Relaxed structures: Fm-3m CaF2(111) on R-3m NaLuS2(0001)

2 cells of CaF2(111) on 2 of NaLuS2(0001), with [10-1] along [11-20]; the film is strained by +0.7% and +0.7% in the plane and −0.7% along its normal. The learned potential PET-MAD placed the film on the substrate, for up to three pairs of terminations. DFT then relaxed up to 6 Å on each side of the interface, with the rest of the substrate held and the rest of the film rigid, and the same atoms of each slab alone.

The interface (12 Ca, 24 F, 6 Lu, 6 Na and 12 S atoms), relaxed in r2SCAN+rVV10:
60
Lattice="-1.9324 3.347 0 -5.7972 -3.347 0 0 0 50.4" pbc="T T F"
Na -3.891 -0.014 6.533
S -5.805 -1.118 7.944
S -1.93 -1.113 7.902
Lu -3.889 -2.242 9.429
Lu -1.919 1.123 9.401
S -3.853 0.009 10.898
S -0.014 -0.007 10.904
Na -5.797 -1.116 12.679
Na -1.932 -1.116 12.679
S -3.865 -2.231 14.47
S -1.932 1.116 14.47
Lu -3.865 0 15.948
Lu 0 0 15.948
S -5.797 -1.116 17.426
S -1.932 -1.116 17.426
Na -3.865 -2.231 19.218
Na -1.932 1.116 19.218
S -3.864 0.004 21.04
S -0.007 -0.001 21.013
Lu -5.822 -1.126 22.493
Lu -1.917 -1.103 22.513
S -3.897 -2.246 23.946
S -1.914 1.132 24.012
Na -3.899 -0.018 25.341
F -1.987 -1.125 26.631
F -5.582 -0.976 26.776
Ca -1.779 1.223 27.28
Ca -3.807 -2.182 27.569
F -5.754 -3.304 28.157
F -3.713 0.108 28.234
F -1.807 1.208 29.749
F -3.785 -2.165 29.813
Ca -5.718 -3.28 30.539
Ca -3.744 0.09 30.55
F -5.694 -1.035 31.316
F -1.834 -1.038 31.313
F -5.698 -3.267 32.881
F -3.766 0.08 32.881
Ca -5.697 -1.036 33.651
Ca -1.832 -1.036 33.651
F -3.764 -2.152 34.421
F -1.832 1.195 34.421
F -5.698 -1.036 35.993
F -1.833 -1.036 35.993
Ca -3.764 -2.152 36.764
Ca -1.832 1.195 36.764
F -5.696 -3.268 37.534
F -3.764 0.079 37.534
F -3.764 -2.153 39.107
F -1.832 1.194 39.107
Ca -5.694 -3.266 39.882
Ca -3.762 0.081 39.882
F -5.696 -1.039 40.653
F -1.831 -1.038 40.653
F -5.701 -3.273 42.199
F -3.769 0.074 42.199
Ca -5.697 -1.042 42.977
Ca -1.832 -1.042 42.977
F -3.768 -2.158 43.774
F -1.836 1.189 43.774

The strained slab of Fm-3m CaF2(111) alone (12 Ca and 24 F atoms), relaxed in r2SCAN+rVV10:
36
Lattice="-1.9324 3.347 0 -5.7972 -3.347 0 0 0 30.24" pbc="T T F"
F -5.703 -1.031 6.576
F -1.838 -1.031 6.576
Ca -3.771 -2.147 7.357
Ca -1.838 1.2 7.357
F -5.703 -3.263 8.134
F -3.77 0.084 8.134
F -3.771 -2.147 9.676
F -1.839 1.2 9.676
Ca -5.704 -3.263 10.455
Ca -3.772 0.084 10.455
F -5.704 -1.031 11.223
F -1.839 -1.031 11.223
F -5.706 -3.262 12.792
F -3.774 0.085 12.792
Ca -5.705 -1.032 13.563
Ca -1.84 -1.032 13.563
F -3.772 -2.148 14.333
F -1.84 1.199 14.333
F -5.706 -1.031 15.905
F -1.841 -1.031 15.905
Ca -3.773 -2.147 16.675
Ca -1.84 1.2 16.675
F -5.705 -3.263 17.445
F -3.772 0.084 17.445
F -3.772 -2.148 19.019
F -1.84 1.199 19.019
Ca -5.702 -3.261 19.793
Ca -3.77 0.086 19.793
F -5.704 -1.034 20.564
F -1.839 -1.034 20.564
F -5.709 -3.269 22.11
F -3.777 0.078 22.11
Ca -5.705 -1.037 22.889
Ca -1.84 -1.037 22.889
F -3.776 -2.153 23.685
F -1.844 1.194 23.685
